Relaxed surfaces of MgMnB24C4 (Imm2)

Miller indices refer to the conventional cell with roughly a = 5.6 Å, b = 9.8 Å, c = 7.9 Å. A slab's termination, or an adsorbate's site, needn't be the most stable one. Unless it was free, the lattice is the bulk crystal's, which may come from another functional.

A (010) slab (96 B, 16 C, 4 Mg and 4 Mn atoms), relaxed in r2SCAN with the first 60 atoms held:
120
Lattice="5.605 0 0 0 7.9189 0 0 0 33.12" pbc="T T F"
Mn 0 5.104 12.063
Mg 2.803 6.821 12.063
C 2.803 1.021 12.927
C 0 2.937 12.925
B 2.803 4.122 12.877
B 0 7.756 12.878
B 0 1.435 13.596
B 2.803 2.523 13.595
B 1.46 0.411 13.681
B 4.145 0.411 13.681
B 1.342 3.549 13.679
B 4.263 3.549 13.679
B 1.898 5.229 13.888
B 3.707 5.229 13.888
B 0.905 6.649 13.888
B 4.7 6.649 13.888
B 0.905 1.27 15.142
B 4.7 1.27 15.142
B 1.897 2.689 15.142
B 3.708 2.689 15.142
B 1.342 4.37 15.349
B 4.263 4.37 15.349
B 2.803 5.395 15.434
B 0 6.482 15.435
B 1.461 7.509 15.352
B 4.144 7.509 15.352
C 0 4.98 16.103
C 2.803 6.897 16.105
B 0 0.163 16.153
B 2.803 3.797 16.153
Mn 2.803 1.144 16.967
Mg 0 2.861 16.967
B 0 0.163 17.78
B 2.803 3.797 17.781
C 0 4.98 17.83
C 2.803 6.897 17.828
B 2.803 5.395 18.5
B 0 6.482 18.499
B 1.342 4.37 18.585
B 4.263 4.37 18.585
B 1.461 7.509 18.582
B 4.144 7.509 18.582
B 0.905 1.27 18.791
B 4.7 1.27 18.791
B 1.897 2.689 18.792
B 3.708 2.689 18.792
B 1.898 5.229 20.046
B 3.707 5.229 20.046
B 0.905 6.649 20.045
B 4.7 6.649 20.045
B 1.46 0.411 20.252
B 4.145 0.411 20.252
B 0 1.435 20.337
B 2.803 2.523 20.338
B 1.342 3.549 20.255
B 4.263 3.549 20.255
C 2.803 1.021 21.007
C 0 2.937 21.009
B 2.803 4.122 21.057
B 0 7.756 21.056
Mg 0 3.034 7.177
Mn 2.803 1.089 7.395
B 0 0.234 7.914
B 2.803 3.727 7.927
C 0 4.934 8.163
C 2.803 6.951 8.234
B 2.803 5.38 8.622
B 0 6.469 8.587
B 1.337 4.362 8.775
B 4.268 4.362 8.775
B 1.432 7.536 8.763
B 4.173 7.536 8.763
B 0.896 1.295 8.992
B 4.709 1.295 8.992
B 1.9 2.693 9.001
B 3.705 2.693 9.001
B 1.904 5.235 10.227
B 3.701 5.235 10.227
B 0.897 6.656 10.221
B 4.708 6.656 10.221
B 1.447 0.42 10.46
B 4.158 0.42 10.46
B 0 1.446 10.549
B 1.352 3.555 10.471
B 4.253 3.555 10.471
B 2.803 2.532 10.556
C 2.803 1.023 11.198
C 0 2.944 11.209
B 0 7.758 11.246
B 2.803 4.133 11.253
Mn 0 5.093 21.887
Mg 2.803 6.829 21.88
C 2.803 1.023 22.729
C 0 2.939 22.727
B 2.803 4.123 22.694
B 0 7.758 22.694
B 0 1.444 23.396
B 2.803 2.516 23.394
B 1.457 0.428 23.472
B 4.148 0.428 23.472
B 1.345 3.535 23.47
B 4.26 3.535 23.47
B 1.896 5.221 23.681
B 3.709 5.221 23.681
B 0.905 6.657 23.681
B 4.7 6.657 23.681
B 0.912 1.305 24.954
B 4.693 1.305 24.954
B 1.892 2.656 24.955
B 3.713 2.656 24.955
B 1.327 4.336 25.147
B 4.278 4.336 25.147
B 1.475 7.545 25.15
B 4.13 7.545 25.15
B 2.803 5.384 25.247
B 0 6.496 25.245
C 0 4.978 25.625
C 2.803 6.902 25.625
B 0 0.179 25.788
B 2.803 3.783 25.788

A (100) slab (96 B, 16 C, 4 Mg and 4 Mn atoms), relaxed in r2SCAN with the first 44 atoms held:
120
Lattice="7.9189 0 0 0 9.8068 0 0 0 25.6492" pbc="T T F"
Mn 1.144 0 11.423
B 3.797 0.814 11.423
C 6.897 0.861 11.423
B 5.395 1.533 11.423
B 2.523 3.372 11.423
C 1.021 4.04 11.423
B 4.122 4.09 11.423
Mg 6.821 4.903 11.423
B 4.122 5.717 11.423
C 1.021 5.767 11.423
B 2.523 6.435 11.423
B 5.395 8.274 11.423
C 6.897 8.945 11.423
B 3.797 8.993 11.423
B 2.689 1.825 12.329
B 5.229 3.079 12.328
B 5.229 6.728 12.328
B 2.689 7.982 12.329
B 7.509 1.615 12.765
B 0.411 3.285 12.766
B 0.411 6.521 12.766
B 7.509 8.192 12.765
B 4.37 1.618 12.884
B 3.549 3.288 12.884
B 3.549 6.519 12.884
B 4.37 8.189 12.884
B 1.27 1.825 13.321
B 6.649 3.078 13.32
B 6.649 6.728 13.32
B 1.27 7.982 13.321
Mg 2.861 0 14.226
B 0.163 0.814 14.226
C 4.98 0.864 14.226
B 6.482 1.532 14.226
B 1.435 3.371 14.226
C 2.937 4.042 14.226
B 7.756 4.089 14.226
Mn 5.104 4.903 14.226
B 7.756 5.718 14.226
C 2.937 5.765 14.226
B 1.435 6.436 14.226
B 6.482 8.275 14.226
C 4.98 8.943 14.226
B 0.163 8.993 14.226
B 7.557 1.782 7.326
B 0.358 3.192 7.303
B 0.358 6.615 7.303
B 7.557 8.025 7.326
B 1.268 1.832 7.706
B 6.603 3.134 7.722
B 6.603 6.673 7.722
B 1.268 7.974 7.706
Mn 5.157 4.903 8.003
Mg 2.869 0 8.105
B 0.146 0.804 8.611
B 6.425 1.544 8.57
B 1.48 3.377 8.575
B 7.756 4.103 8.644
B 7.756 5.703 8.644
B 1.48 6.43 8.575
B 6.425 8.262 8.57
B 0.146 9.003 8.611
C 5.129 0.695 8.917
C 2.79 4.21 8.917
C 2.79 5.597 8.917
C 5.129 9.112 8.917
B 1.285 1.81 9.519
B 6.636 3.089 9.532
B 6.636 6.718 9.532
B 1.285 7.997 9.519
B 4.334 1.618 9.969
B 3.585 3.29 9.965
B 3.585 6.517 9.965
B 4.334 8.188 9.969
B 7.512 1.627 10.072
B 0.404 3.266 10.075
B 0.404 6.541 10.075
B 7.512 8.18 10.072
B 2.684 1.818 10.522
B 5.235 3.084 10.524
B 5.235 6.723 10.524
B 2.684 7.989 10.522
B 1.275 1.819 15.125
B 6.643 3.086 15.128
B 6.643 6.721 15.128
B 1.275 7.988 15.125
B 4.363 1.637 15.574
B 3.553 3.277 15.577
B 3.553 6.53 15.577
B 4.363 8.169 15.574
B 7.544 1.614 15.684
B 0.375 3.285 15.68
B 0.375 6.522 15.68
B 7.544 8.193 15.684
B 2.676 1.815 16.118
B 5.244 3.093 16.13
B 5.244 6.713 16.13
B 2.676 7.992 16.118
C 6.749 0.694 16.732
C 1.169 4.208 16.732
C 1.169 5.598 16.732
C 6.749 9.113 16.732
B 3.797 0.8 17.005
B 4.106 4.099 17.038
B 4.106 5.707 17.038
B 3.797 9.007 17.005
B 5.439 1.526 17.074
B 2.466 3.359 17.079
B 2.466 6.448 17.079
B 5.439 8.281 17.074
Mg 6.828 4.903 17.546
Mn 1.196 0 17.649
B 2.643 1.769 17.927
B 5.227 3.072 17.943
B 5.227 6.735 17.943
B 2.643 8.038 17.927
B 4.317 1.712 18.346
B 3.598 3.122 18.323
B 3.598 6.685 18.323
B 4.317 8.094 18.346

A (101) slab (144 B, 24 C, 6 Mg and 6 Mn atoms), relaxed in r2SCAN with the first 60 atoms held:
180
Lattice="9.7018 0 0 0 9.8068 0 0 0 26.8646" pbc="T T F"
C 0.827 0.864 11.735
C 5.678 4.04 11.735
C 5.678 5.767 11.735
C 0.827 8.943 11.735
Mn 5.779 0 11.806
Mn 0.928 4.903 11.806
B 3.734 1.615 12.003
B 7.563 1.825 11.96
B 2.712 3.078 11.96
B 8.585 3.288 12.003
B 8.585 6.519 12.003
B 2.712 6.728 11.96
B 7.563 7.982 11.96
B 3.734 8.192 12.003
B 9.255 1.618 12.478
B 4.404 3.285 12.478
B 4.404 6.521 12.478
B 9.255 8.189 12.478
B 2.053 1.532 12.603
B 6.904 3.372 12.603
B 6.904 6.435 12.603
B 2.053 8.275 12.603
B 7.944 0.814 13.339
B 3.093 4.089 13.339
B 3.093 5.718 13.339
B 7.944 8.993 13.339
B 4.785 1.825 13.428
B 6.517 1.825 13.438
B 1.666 3.078 13.438
B 9.635 3.079 13.428
B 1.666 6.728 13.438
B 9.635 6.728 13.428
B 4.785 7.982 13.428
B 6.517 7.982 13.438
B 3.358 0.814 13.527
B 8.209 4.09 13.527
B 8.209 5.717 13.527
B 3.358 8.993 13.527
B 9.248 1.533 14.262
B 4.397 3.371 14.262
B 4.397 6.436 14.262
B 9.248 8.274 14.262
B 2.047 1.615 14.388
B 6.897 3.288 14.388
B 6.897 6.519 14.388
B 2.047 8.192 14.388
B 7.568 1.618 14.862
B 3.739 1.825 14.905
B 8.59 3.079 14.905
B 2.717 3.285 14.862
B 2.717 6.521 14.862
B 8.59 6.728 14.905
B 3.739 7.982 14.905
B 7.568 8.189 14.862
Mg 5.561 0 15.086
C 0.772 0.861 15.13
C 5.623 4.042 15.13
Mg 0.71 4.903 15.086
C 5.623 5.765 15.13
C 0.772 8.945 15.13
Mn 9.471 0 7.235
Mn 4.62 4.903 7.235
B 1.055 1.793 7.387
B 5.905 3.11 7.387
B 5.905 6.696 7.387
B 1.055 8.014 7.387
C 4.034 0.68 7.532
B 6.951 1.767 7.503
B 2.1 3.137 7.503
C 8.885 4.223 7.532
C 8.885 5.584 7.532
B 2.1 6.67 7.503
B 6.951 8.04 7.503
C 4.034 9.126 7.532
B 2.757 1.563 7.889
B 7.608 3.341 7.889
B 7.608 6.466 7.889
B 2.757 8.244 7.889
B 5.301 1.536 7.975
B 0.45 3.368 7.975
B 0.45 6.439 7.975
B 5.301 8.271 7.975
B 1.439 0.815 8.792
B 8.025 1.85 8.849
B 3.175 3.054 8.849
B 6.29 4.089 8.792
B 6.29 5.718 8.792
B 3.175 6.753 8.849
B 8.025 7.957 8.849
B 1.439 8.992 8.792
B 6.618 0.815 8.929
B 0.038 1.85 8.868
B 4.889 3.054 8.868
B 1.767 4.089 8.929
B 1.767 5.718 8.929
B 4.889 6.753 8.868
B 0.038 7.957 8.868
B 6.618 8.992 8.929
B 2.776 1.522 9.703
B 7.627 3.381 9.703
B 7.627 6.425 9.703
B 2.776 8.285 9.703
B 5.291 1.603 9.817
B 0.44 3.3 9.817
B 0.44 6.507 9.817
B 5.291 8.204 9.817
B 1.095 1.639 10.293
B 6.972 1.821 10.33
B 2.122 3.083 10.33
B 5.946 3.264 10.293
B 5.946 6.543 10.293
B 2.122 6.724 10.33
B 6.972 7.986 10.33
B 1.095 8.168 10.293
Mg 8.807 0 10.459
Mg 3.956 4.903 10.459
C 4.011 0.855 10.554
C 8.862 4.048 10.554
C 8.862 5.758 10.554
C 4.011 8.952 10.554
C 7.281 0.856 16.308
C 2.43 4.047 16.308
C 2.43 5.76 16.308
C 7.281 8.951 16.308
Mn 2.48 0 16.531
B 4.323 1.821 16.541
B 9.174 3.082 16.541
Mn 7.331 4.903 16.531
B 9.174 6.725 16.541
B 4.323 7.986 16.541
B 0.497 1.632 16.564
B 5.348 3.271 16.564
B 5.348 6.536 16.564
B 0.497 8.175 16.564
B 6.003 1.606 17.052
B 1.152 3.298 17.052
B 1.152 6.509 17.052
B 6.003 8.201 17.052
B 8.516 1.519 17.151
B 3.665 3.384 17.151
B 3.665 6.422 17.151
B 8.516 8.288 17.151
B 4.669 0.819 17.941
B 9.52 4.085 17.941
B 9.52 5.722 17.941
B 4.669 8.988 17.941
B 1.556 1.84 18.001
B 3.267 1.864 18.002
B 8.118 3.04 18.002
B 6.407 3.064 18.001
B 6.407 6.743 18.001
B 8.118 6.767 18.002
B 3.267 7.943 18.002
B 1.556 7.967 18.001
B 0.147 0.804 18.065
B 4.998 4.099 18.065
B 4.998 5.707 18.065
B 0.147 9.003 18.065
B 5.978 1.53 18.902
B 1.127 3.374 18.902
B 1.127 6.433 18.902
B 5.978 8.277 18.902
B 8.528 1.563 18.957
B 3.677 3.34 18.957
B 3.677 6.466 18.957
B 8.528 8.244 18.957
C 7.251 0.679 19.331
C 2.4 4.224 19.331
C 2.4 5.582 19.331
C 7.251 9.128 19.331
B 4.296 1.734 19.432
B 0.483 1.839 19.389
B 5.334 3.065 19.389
B 9.147 3.169 19.432
B 9.147 6.637 19.432
B 5.334 6.742 19.389
B 0.483 7.968 19.389
B 4.296 8.073 19.432
Mg 2.652 0 19.874
Mg 7.503 4.903 19.874

A (001) slab (96 B, 16 C, 4 Mg and 4 Mn atoms), relaxed in r2SCAN with the first 53 atoms held:
120
Lattice="5.605 0 0 0 9.8068 0 0 0 30.4487" pbc="T T F"
B 2.803 3.372 12.498
B 2.803 6.435 12.498
B 1.897 1.825 12.664
B 3.708 1.825 12.664
B 1.897 7.982 12.664
B 3.708 7.982 12.664
Mg 0 0 12.836
C 0 4.042 12.912
C 0 5.765 12.912
B 1.342 3.288 13.524
B 4.263 3.288 13.524
B 1.342 6.519 13.524
B 4.263 6.519 13.524
B 2.803 0.814 13.772
B 2.803 8.993 13.772
B 2.803 4.09 14.098
B 2.803 5.717 14.098
B 1.342 1.618 14.345
B 4.263 1.618 14.345
B 1.342 8.189 14.345
B 4.263 8.189 14.345
C 0 0.864 14.956
C 0 8.943 14.956
Mn 0 4.903 15.079
B 1.898 3.079 15.204
B 3.707 3.079 15.204
B 1.898 6.728 15.204
B 3.707 6.728 15.204
B 2.803 1.533 15.37
B 2.803 8.274 15.37
B 0 1.532 16.457
B 0 8.275 16.457
B 0.905 3.078 16.624
B 4.7 3.078 16.624
B 0.905 6.728 16.624
B 4.7 6.728 16.624
Mg 2.803 4.903 16.796
C 2.803 0.861 16.872
C 2.803 8.945 16.872
B 1.461 1.615 17.484
B 4.144 1.615 17.484
B 1.461 8.192 17.484
B 4.144 8.192 17.484
B 0 4.089 17.731
B 0 5.718 17.731
B 0 0.814 18.057
B 0 8.993 18.057
B 1.46 3.285 18.305
B 4.145 3.285 18.305
B 1.46 6.521 18.305
B 4.145 6.521 18.305
C 2.803 4.04 18.915
C 2.803 5.767 18.915
Mn 0 4.903 7.695
Mg 2.803 4.903 8.522
B 0 1.703 8.603
B 0 8.103 8.603
B 0.905 3.15 8.684
B 4.7 3.15 8.684
B 0.905 6.657 8.684
B 4.7 6.657 8.684
C 2.803 0.71 9.311
C 2.803 9.097 9.311
B 1.485 1.633 9.515
B 4.121 1.633 9.515
B 1.485 8.174 9.515
B 4.121 8.174 9.515
B 0 4.084 9.874
B 0 5.723 9.874
B 0 0.82 10.093
B 0 8.987 10.093
B 1.486 3.302 10.383
B 4.119 3.302 10.383
B 1.486 6.505 10.383
B 4.119 6.505 10.383
C 2.803 4.054 11.004
C 2.803 5.753 11.004
B 0.905 1.831 11.224
B 4.7 1.831 11.224
B 0.905 7.975 11.224
B 4.7 7.975 11.224
Mn 2.803 0 11.429
B 0 3.353 11.418
B 0 6.454 11.418
Mn 2.803 0 19.049
B 0.913 1.851 19.163
B 4.692 1.851 19.163
B 0.913 7.956 19.163
B 4.692 7.956 19.163
B 0 3.393 19.337
B 0 6.414 19.337
Mg 0 0 20.39
B 2.803 3.378 20.434
B 2.803 6.428 20.434
B 1.907 1.85 20.59
B 3.698 1.85 20.59
B 1.907 7.957 20.59
B 3.698 7.957 20.59
C 0 4.068 20.826
C 0 5.739 20.826
B 1.293 3.338 21.463
B 4.312 3.338 21.463
B 1.293 6.469 21.463
B 4.312 6.469 21.463
B 2.803 0.8 21.652
B 2.803 9.007 21.652
B 2.803 4.105 22.036
B 2.803 5.702 22.036
B 1.316 1.585 22.272
B 4.289 1.585 22.272
B 1.316 8.222 22.272
B 4.289 8.222 22.272
C 0 0.701 22.499
C 0 9.106 22.499
B 1.996 2.988 23.029
B 3.609 2.988 23.029
B 1.996 6.819 23.029
B 3.609 6.819 23.029
B 2.803 1.624 23.175
B 2.803 8.183 23.175
